Relaxed surfaces of Sn5Se6 (C2/m)

Miller indices refer to the conventional cell with roughly a = 21.5 Å, b = 4.0 Å, c = 7.2 Å, beta = 110.6°. A slab's termination, or an adsorbate's site, needn't be the most stable one. Unless it was free, the lattice is the bulk crystal's, which may come from another functional.

A (100) slab (12 Se and 10 Sn atoms), relaxed in r2SCAN+rVV10 with the first 11 atoms held:
22
Lattice="4.1216 0 0 0 7.1769 0 0 0 32.8409" pbc="T T F"
Se 0 0.123 12.224
Se 2.061 3.524 12.158
Sn 2.061 1.195 13.909
Sn 0 4.875 14.036
Se 0 2.484 15.598
Se 2.061 5.99 15.587
Sn 2.061 3.647 17.242
Se 2.061 1.303 18.898
Se 0 4.81 18.886
Sn 0 2.419 20.449
Sn 2.061 6.099 20.575
Sn 0 7.092 7.142
Se 2.061 1.127 8.504
Se 0 4.857 8.657
Sn 2.061 5.933 10.27
Sn 0 2.412 10.595
Se 0 0.036 22.188
Se 2.061 3.701 22.177
Sn 0 4.823 23.999
Sn 2.061 1.311 24.078
Se 2.061 6.005 25.402
Se 0 2.529 25.496

A (101) slab (24 Se and 20 Sn atoms), relaxed in r2SCAN+rVV10 with the first 11 atoms held:
44
Lattice="4.1216 0 0 0 24.8524 0 0 0 26.0553" pbc="T T F"
Sn 0 0 13.028
Se 2.061 2.014 13.04
Sn 0 4.137 12.975
Se 2.061 14.497 12.979
Sn 0 16.407 12.976
Se 2.061 18.721 12.971
Se 2.061 22.839 13.016
Se 2.061 6.132 13.085
Sn 0 8.445 13.08
Se 2.061 10.356 13.076
Sn 0 20.715 13.081
Se 2.061 5.735 7.1
Sn 0 8.462 7.14
Sn 0 12.899 7.141
Se 2.061 10.281 7.207
Sn 0 3.927 7.321
Se 2.061 14.736 7.422
Sn 2.061 5.95 9.94
Se 0 8.262 9.901
Se 0 12.435 9.897
Se 0 3.986 10.028
Sn 2.061 10.356 10.043
Sn 2.061 14.536 10.089
Sn 2.061 18.824 10.123
Se 0 20.635 10.12
Se 0 16.411 10.237
Sn 2.061 23.063 10.187
Se 0 0.075 10.344
Se 0 24.732 15.698
Se 0 4.183 15.839
Se 0 12.518 15.762
Sn 2.061 14.559 15.84
Sn 2.061 1.73 15.879
Sn 2.061 6.027 15.868
Se 0 8.459 15.945
Sn 2.061 10.326 15.886
Se 0 20.66 15.927
Sn 2.061 18.892 16.047
Se 0 16.561 16.119
Sn 0 12.468 18.407
Se 2.061 18.617 18.738
Se 2.061 10.691 18.767
Se 2.061 14.333 18.797
Sn 0 16.793 18.869

A (40-1) slab (18 Se and 15 Sn atoms), relaxed in r2SCAN+rVV10:
33
Lattice="4.1216 0 0 2.0608 14.7205 0 0 0 28.1179" pbc="T T F"
Se 2.062 10.438 7.336
Sn 2.061 13.208 7.304
Se 4.121 1.632 8.043
Sn 4.122 4.381 8.064
Se 4.122 7.559 8.85
Sn 4.122 10.258 9.115
Se 4.122 13.163 9.158
Sn 2.061 1.247 9.845
Se 2.061 4.355 9.889
Sn 2.061 7.273 10.68
Se 2.061 10.221 11.097
Se 4.121 1.103 12.152
Sn 4.122 3.95 12.438
Se 4.121 6.995 13.048
Sn 4.122 9.934 13.193
Se 4.122 12.826 13.815
Sn 2.061 0.939 14.059
Se 2.061 3.774 14.302
Sn 2.061 6.666 14.924
Se 2.062 9.604 15.07
Sn 2.061 12.649 15.68
Se 4.122 0.776 15.966
Se 4.121 6.378 17.021
Sn 4.121 9.326 17.438
Se 4.121 12.244 18.229
Sn 2.061 0.632 18.273
Se 2.06 3.437 18.96
Sn 2.06 6.342 19.003
Se 2.061 9.04 19.268
Se 4.122 0.247 20.075
Sn 2.061 12.218 20.054
Sn 4.121 3.391 20.814
Se 4.121 6.161 20.782

A (51-1) slab (24 Se and 20 Sn atoms), relaxed in r2SCAN+rVV10:
44
Lattice="8.2762 0 0 0.0178 12.3588 0 0 0 23.2722" pbc="T T F"
Se 4.026 3.991 7.018
Se 4.266 0.043 7.217
Se 8.213 0.012 7.167
Sn 6.234 2.109 7.35
Se 0.116 4.138 7.283
Se 0.138 8.133 7.321
Se 4.196 8.125 7.295
Sn 2.134 10.085 7.252
Sn 6.355 10.286 7.275
Sn 2.107 2.162 7.413
Sn 2.293 6.032 7.475
Sn 4.17 0.045 9.975
Sn 0.037 4.128 10.025
Sn 4.284 8.146 10.025
Se 2.245 10.267 10.029
Se 6.234 10.31 10.006
Sn 0.109 0.082 10.145
Se 2.09 2.086 10.13
Se 6.32 2.057 10.091
Sn 0.048 8.082 10.055
Se 2.171 6.135 10.184
Se 6.312 6.143 10.225
Se 0.079 0.045 13.047
Se 4.22 0.054 13.088
Se 4.301 4.102 13.142
Sn 6.282 6.107 13.127
Sn 6.354 2.06 13.247
Se 0.071 4.131 13.181
Se 4.164 8.28 13.243
Sn 2.125 10.401 13.247
Sn 6.361 10.466 13.217
Sn 2.221 6.143 13.297
Se 0.175 8.237 13.266
Sn 4.098 0.157 15.798
Sn 4.284 4.027 15.859
Sn 0.157 4.079 15.922
Se 6.275 2.051 15.989
Sn 0.054 8.262 15.997
Sn 4.275 8.462 16.021
Se 2.213 10.422 15.977
Se 6.271 10.414 15.952
Se 2.125 6.146 16.055
Se 6.454 6.177 16.105
Se 2.365 2.198 16.254
